Relaxed point defects in RbK2GdV2O8 (P-3m1)

Each is one defect in a periodic cell, named by the atoms that it adds and removes. Nearby atoms may have rearranged, and its site needn't be the most stable one. Unless it was free, the lattice is the bulk crystal's, which may come from another functional.

One interstitial O atom (GdK2O9RbV2, net moment 7 μB), relaxed in r2SCAN with the lattice free:
15
Lattice="-2.9652 -5.1828 0.0307 0.0408 0.0237 -7.8144 8.9771 5.183 -7.876" pbc="T T T"
Gd 8.931 5.146 -11.787
O 7.266 4.185 -10.578
O 1.573 -0.947 -10.306
O 5.946 1.797 -10.337
K 2.954 1.696 -10.088
V 5.919 3.407 -9.767
O 6.607 3.804 -8.112
O 5.338 3.072 -7.971
Rb 0.13 0.065 -7.725
O 2.771 1.59 -7.472
V 2.994 1.718 -5.846
K 5.99 3.448 -5.433
O 0.086 -1.801 -5.315
O 4.463 0.936 -5.346
O 1.663 0.95 -5.043
